Relaxed structures: Fm-3m NaCl(100) on P21/c NdS2(100)

2 cells of NaCl(100) on 1 of NdS2(100), with [011] along [010]; the film is strained by +2.8% and +2.4% in the plane and −0.8% along its normal. The learned potential PET-MAD placed the film on the substrate, for up to three pairs of terminations. DFT then relaxed up to 6 Å on each side of the interface, with the rest of the substrate held and the rest of the film rigid, and the same atoms of each slab alone.

The interface (14 Cl, 14 Na, 12 Nd and 24 S atoms), relaxed in r2SCAN+rVV10:
64
Lattice="4.0351 0 0 0 8.0378 0 0 0 56" pbc="T T F"
S 1.075 1.015 7.212
S 0.944 5.035 7.214
Nd 3.2 2.971 8.047
Nd 2.854 6.991 8.046
S 3.411 0.851 10.33
S 1.396 3.16 10.286
S 2.641 4.869 10.329
S 0.62 7.18 10.288
Nd 1.167 1.036 12.597
Nd 0.85 5.054 12.597
S 3.071 3.005 13.338
S 2.981 7.024 13.338
S 1.054 1.003 15.492
S 0.964 5.022 15.492
Nd 3.185 2.973 16.233
Nd 2.868 6.992 16.233
S 1.391 3.153 18.444
S 0.626 7.172 18.444
S 3.409 0.858 18.485
S 2.644 4.877 18.485
Nd 1.167 1.038 20.696
Nd 0.85 5.057 20.696
S 3.071 3.008 21.437
S 2.981 7.027 21.437
S 1.054 1.006 23.591
S 0.964 5.025 23.591
Nd 3.185 2.976 24.332
Nd 2.868 6.995 24.332
S 1.377 3.146 26.545
S 0.636 7.166 26.546
S 3.414 0.86 26.592
S 2.633 4.879 26.593
Nd 1.146 1.031 28.817
Nd 0.861 5.05 28.816
S 3.069 2.998 29.52
S 2.972 7.016 29.52
Cl 1.009 0.996 32.046
Cl 0.988 5.015 32.046
Na 3.017 3.006 32.197
Na 3.013 7.025 32.198
Na 0.993 0.999 34.877
Cl 3.01 3.009 34.91
Na 0.992 5.018 34.876
Cl 3.01 7.027 34.91
Cl 0.992 1 37.661
Na 3.009 3.009 37.661
Cl 0.992 5.018 37.661
Na 3.009 7.028 37.661
Na 0.992 1 40.414
Cl 3.009 3.009 40.414
Na 0.992 5.018 40.414
Cl 3.009 7.028 40.414
Cl 0.992 1 43.167
Na 3.009 3.009 43.167
Cl 0.992 5.018 43.167
Na 3.009 7.028 43.167
Na 1.004 1.005 45.941
Cl 3.009 3.007 45.909
Na 1.004 5.024 45.941
Cl 3.009 7.026 45.909
Na 3.013 3.008 48.624
Na 3.013 7.027 48.624
Cl 0.994 0.996 48.725
Cl 0.994 5.015 48.725

The strained slab of Fm-3m NaCl(100) alone (14 Cl and 14 Na atoms), relaxed in r2SCAN+rVV10:
28
Lattice="4.0351 0 0 0 8.0378 0 0 0 30.24" pbc="T T F"
Cl 0.98 1.002 6.809
Cl 0.989 5.026 6.809
Na 3.003 3.013 6.912
Na 3.011 7.035 6.904
Na 0.984 1.001 9.593
Cl 3.001 3.015 9.621
Na 0.984 5.025 9.588
Cl 3.001 7.034 9.625
Cl 0.982 1.006 12.368
Na 3 3.016 12.368
Cl 0.982 5.025 12.368
Na 3 7.035 12.368
Na 0.982 1.006 15.121
Cl 3 3.016 15.121
Na 0.982 5.025 15.121
Cl 3 7.035 15.121
Cl 0.982 1.006 17.873
Na 3 3.016 17.873
Cl 0.982 5.025 17.873
Na 3 7.035 17.873
Na 0.994 1.012 20.647
Cl 3 3.014 20.616
Na 0.994 5.03 20.647
Cl 3 7.033 20.616
Na 3.003 3.015 23.33
Na 3.003 7.034 23.33
Cl 0.985 1.003 23.431
Cl 0.985 5.022 23.431
